Relaxed crystal structures

U3O8 (P-62m), relaxed in r2SCAN:
{"group": "P-62m", "cell": {"a": 6.803, "c": 4.136}, "sites": [["U", "3f", 0.3515, 0, 0], ["O", "2c", "1/3", "2/3", 0], ["O", "3f", 0.7471, 0, 0], ["O", "3g", 0.3593, 0, 0.5]]}

BaUO3 (Imma), relaxed in r2SCAN:
{"group": "Imma", "cell": {"a": 6.223, "b": 8.778, "c": 6.316}, "sites": [["U", "4a", 0, 0, 0], ["Ba", "4e", 0, 0.25, 0.5113], ["O", "4e", 0, 0.25, 0.0828], ["O", "8g", 0.25, -0.0491, 0.25]]}

Y2UO5 (R-3m), relaxed in r2SCAN:
{"group": "R-3m", "cell": {"a": 3.726, "c": 27.221}, "sites": [["U", "3a", 0, 0, 0], ["Y", "6c", 0, 0, 0.2191], ["O", "6c", 0, 0, 0.0921], ["O", "6c", 0, 0, 0.3029], ["O", "3b", 0, 0, 0.5]]}

ScUO3 (Imma), relaxed in r2SCAN:
{"group": "Imma", "cell": {"a": 5.654, "b": 8.148, "c": 5.719}, "sites": [["Sc", "4a", 0, 0, 0], ["U", "4e", 0, 0.25, 0.5213], ["O", "4e", 0, 0.25, 0.1116], ["O", "8g", 0.25, -0.0657, 0.25]]}

U2O3 (P-3m1), relaxed in r2SCAN:
{"group": "P-3m1", "cell": {"a": 3.77, "c": 6.148}, "sites": [["U", "2d", "1/3", "2/3", 0.2452], ["O", "2d", "1/3", "2/3", 0.6447], ["O", "1a", 0, 0, 0]]}

Lu2UO5 (Cm), relaxed in r2SCAN:
{"group": "Im", "cell": {"a": 11.265, "b": 3.714, "c": 5.391, "beta": 90.69}, "sites": [["Lu", "2a", 0, 0, 0.03], ["U", "2a", 0.3191, 0, 0.9661], ["Lu", "2a", 0.6764, 0, 0.9618], ["O", "2a", 0.4967, 0, 0.7398], ["O", "2a", 0.858, 0, 0.7291], ["O", "2a", 0.1343, 0, 0.7335], ["O", "2a", 0.1744, 0, 0.2354], ["O", "2a", 0.8212, 0, 0.2261]]}

Ca3UO6 (R3), relaxed in r2SCAN:
{"group": "R3", "cell": {"a": 5.82, "c": 14.987}, "sites": [["U", "3a", 0, 0, 0], ["Ca", "3a", 0, 0, 0.5083], ["Ca", "3a", 0, 0, 0.2918], ["Ca", "3a", 0, 0, 0.7845], ["O", "9b", 0.0482, 0.3345, 0.0688], ["O", "9b", 0.6188, 0.935, 0.5782]]}

Th2UO6 (Immm), relaxed in r2SCAN:
{"group": "Immm", "cell": {"a": 3.968, "b": 11.684, "c": 5.56}, "sites": [["U", "2a", 0, 0, 0], ["Th", "4g", 0, 0.3353, 0], ["O", "8l", 0, 0.1634, 0.2476], ["O", "4j", 0.5, 0, 0.2481]]}
